Relaxed crystal structures

TiVH3 (R3m), relaxed in r2SCAN:
{"group": "R3m", "cell": {"a": 3.071, "c": 14.316}, "sites": [["Ti", "3a", 0, 0, 0], ["V", "3a", 0, 0, 0.5027], ["H", "3a", 0, 0, 0.1364], ["H", "3a", 0, 0, 0.3772], ["H", "3a", 0, 0, 0.6248]]}

Ti3VRu (R3m), relaxed in r2SCAN:
{"group": "R3m", "cell": {"a": 4.365, "c": 13.934}, "sites": [["Ru", "3a", 0, 0, 0], ["V", "3a", 0, 0, 0.1908], ["Ti", "3a", 0, 0, 0.395], ["Ti", "3a", 0, 0, 0.6006], ["Ti", "3a", 0, 0, 0.8139]]}

YVGe3 (P63/mmc), relaxed in r2SCAN:
{"group": "P6_3/mmc", "cell": {"a": 6.153, "c": 5.648}, "sites": [["Y", "2d", "1/3", "2/3", 0.75], ["V", "2a", 0, 0, 0], ["Ge", "6h", 0.1974, 0.3948, 0.25]]}

AuVO3 (Pm-3m), relaxed in r2SCAN:
{"group": "Pm-3m", "cell": {"a": 3.773}, "sites": [["Au", "1a", 0, 0, 0], ["V", "1b", 0.5, 0.5, 0.5], ["O", "3c", 0, 0.5, 0.5]]}

VRhB3 (Cmcm), relaxed in r2SCAN:
{"group": "Cmcm", "cell": {"a": 3.128, "b": 18.052, "c": 3.046}, "sites": [["V", "4c", 0, 0.0709, 0.25], ["Rh", "4c", 0, 0.7993, 0.25], ["B", "4c", 0, 0.3811, 0.25], ["B", "4c", 0, 0.4764, 0.25], ["B", "4c", 0, 0.6729, 0.25]]}
